Relaxed structures: Fm-3m LaSe(100) on I4/mmm Ba2ZrO4(001)

5 cells of LaSe(100) on 5 of Ba2ZrO4(001), with [03-1] along [2-10]; the film is strained by −2.8% and −2.8% in the plane and +0.8% along its normal. The learned potential PET-MAD placed the film on the substrate, for up to three pairs of terminations. DFT then relaxed up to 6 Å on each side of the interface, with the rest of the substrate held and the rest of the film rigid, and the same atoms of each slab alone.

The interface (30 Ba, 20 La, 60 O, 20 Se and 15 Zr atoms), relaxed in r2SCAN+rVV10:
145
Lattice="4.1816 8.3632 0 -8.3632 4.1816 0 0 0 43.2" pbc="T T F"
O -4.193 4.186 6.532
O -0.012 4.186 6.532
O -4.193 8.367 6.532
O -0.012 8.367 6.532
O 4.17 8.367 6.532
Ba -2.087 2.093 6.65
Ba -6.269 6.275 6.65
Ba -2.087 6.275 6.65
Ba 2.094 6.275 6.65
Ba -2.087 10.457 6.65
Zr -0.003 0.002 8.596
O -4.188 2.093 8.602
O -0.007 2.093 8.602
O -6.277 4.179 8.6
Zr -4.185 4.184 8.596
O -2.095 4.179 8.6
Zr -0.003 4.184 8.596
O 2.086 4.179 8.6
O -4.188 6.275 8.602
O -0.007 6.275 8.602
Zr -4.185 8.366 8.596
O -2.095 8.36 8.6
Zr -0.003 8.366 8.596
O 2.086 8.36 8.6
O -4.188 10.457 8.602
Ba -2.094 2.091 10.605
Ba -6.276 6.273 10.605
Ba -2.094 6.273 10.605
Ba 2.088 6.273 10.605
Ba -2.094 10.454 10.605
O -0.005 0.008 10.746
O -4.187 4.19 10.746
O -0.005 4.19 10.746
O -4.187 8.371 10.746
O -0.005 8.371 10.746
O -2.091 2.091 13.21
O -6.272 6.272 13.21
O -2.091 6.272 13.21
O 2.091 6.272 13.21
O -2.091 10.454 13.21
Ba 0 0 13.346
Ba -4.182 4.182 13.346
Ba 0 4.182 13.346
Ba -4.182 8.363 13.346
Ba 0 8.363 13.346
O -4.182 2.091 15.328
Zr -2.091 2.091 15.328
O 0 2.091 15.328
O -6.272 4.182 15.328
O -2.091 4.182 15.328
O 2.091 4.182 15.328
Zr -6.272 6.272 15.328
O -4.182 6.272 15.328
Zr -2.091 6.272 15.328
O 0 6.272 15.328
Zr 2.091 6.272 15.328
O -2.091 8.363 15.328
O 2.091 8.363 15.328
O -4.182 10.454 15.328
Zr -2.091 10.454 15.328
Ba 0 0 17.311
Ba -4.182 4.182 17.311
Ba 0 4.182 17.311
Ba -4.182 8.363 17.311
Ba 0 8.363 17.311
O -2.091 2.091 17.447
O -6.272 6.272 17.447
O -2.091 6.272 17.447
O 2.091 6.272 17.447
O -2.091 10.454 17.447
O -8.36 4.181 19.914
O -0.182 4.195 19.863
O -3.993 8.348 19.863
Ba -2.066 2.106 20.076
O -4.157 4.045 20.071
Ba -6.283 6.208 20.056
Ba -2.088 6.271 20.062
Ba 2.104 6.334 20.056
O -0.019 8.496 20.07
Ba -2.112 10.436 20.076
O -6.27 8.361 21.703
O 0.02 2.083 21.972
Zr 0.037 4.183 22.002
O -4.159 6.246 22.011
O -0.016 6.296 22.012
Zr -4.214 8.358 22.001
O -4.196 10.46 21.971
Zr -8.36 4.18 22.09
Zr -4.172 4.17 22.138
Zr -0.004 8.372 22.138
O -6.242 4.141 22.151
O -2.086 4.125 22.186
O -2.09 8.417 22.184
O 2.066 8.401 22.151
O -4.178 2.09 22.49
Ba -2.087 6.271 23.948
O 0.286 4.114 23.994
Ba -6.304 6.289 24.044
Ba 2.129 6.251 24.044
O -4.457 8.43 23.993
Ba -1.972 2.146 24.105
O -8.361 4.181 24.102
Ba -2.208 10.389 24.105
O -4.055 4.523 24.448
O -0.119 8.025 24.446
La -3.825 4.93 26.842
La -0.346 7.62 26.843
Se -0.856 4.631 27.083
Se -3.314 7.921 27.083
Se -4.176 2.093 27.189
Se -6.694 5.429 27.227
Se 2.524 7.123 27.225
La -6.266 8.367 27.457
La -1.209 1.683 27.577
La -2.961 10.869 27.577
La -0.825 4.604 30.242
Se -3.756 5.019 30.222
Se -0.413 7.532 30.222
La -3.345 7.948 30.241
La -4.176 2.094 30.293
La -6.69 5.449 30.306
La 2.52 7.103 30.305
Se -6.266 8.367 30.419
Se -1.261 1.677 30.48
Se -2.909 10.875 30.48
La -1.248 1.677 33.441
Se -4.177 2.095 33.386
Se -0.832 4.604 33.386
La -3.757 5.022 33.441
Se -6.686 5.44 33.386
Se 2.514 7.113 33.386
La -0.412 7.531 33.441
Se -3.341 7.949 33.386
La -6.266 8.367 33.441
La -2.921 10.876 33.441
La -4.178 2.1 36.303
La -0.833 4.609 36.303
La -6.687 5.446 36.303
La 2.512 7.118 36.303
La -3.342 7.955 36.303
Se -1.251 1.683 36.64
Se 2.094 4.191 36.64
Se -3.76 5.028 36.64
Se -0.415 7.537 36.64
Se -2.924 10.882 36.64

The strained slab of Fm-3m LaSe(100) alone (20 La and 20 Se atoms), relaxed in r2SCAN+rVV10:
40
Lattice="4.1816 8.3632 0 -8.3632 4.1816 0 0 0 23.04" pbc="T T F"
Se -4.174 2.097 6.695
Se -0.828 4.606 6.695
Se -6.683 5.442 6.695
Se 2.517 7.115 6.695
Se -3.337 7.951 6.695
La -1.246 1.679 7.066
La -3.756 5.024 7.066
La -0.41 7.533 7.066
La -6.264 8.369 7.066
La -2.919 10.878 7.066
La -4.173 2.095 9.856
La -0.828 4.604 9.855
La -6.682 5.44 9.855
La 2.518 7.113 9.855
La -3.337 7.949 9.855
Se -1.246 1.677 10.033
Se -3.755 5.022 10.033
Se -0.41 7.531 10.033
Se -6.264 8.368 10.033
Se -2.919 10.877 10.033
Se -4.173 2.094 13.009
Se -0.828 4.603 13.009
Se -6.682 5.439 13.009
Se 2.517 7.112 13.009
Se -3.337 7.948 13.009
La -1.245 1.675 13.065
La -3.754 5.02 13.065
La -0.408 7.529 13.065
La -6.263 8.366 13.065
La -2.917 10.875 13.065
La -4.175 2.099 15.926
La -0.829 4.608 15.926
La -6.684 5.444 15.926
La 2.516 7.117 15.926
La -3.338 7.953 15.926
Se -1.247 1.681 16.264
Se -3.756 5.026 16.264
Se -0.411 7.535 16.264
Se -6.265 8.372 16.264
Se -2.92 10.881 16.264
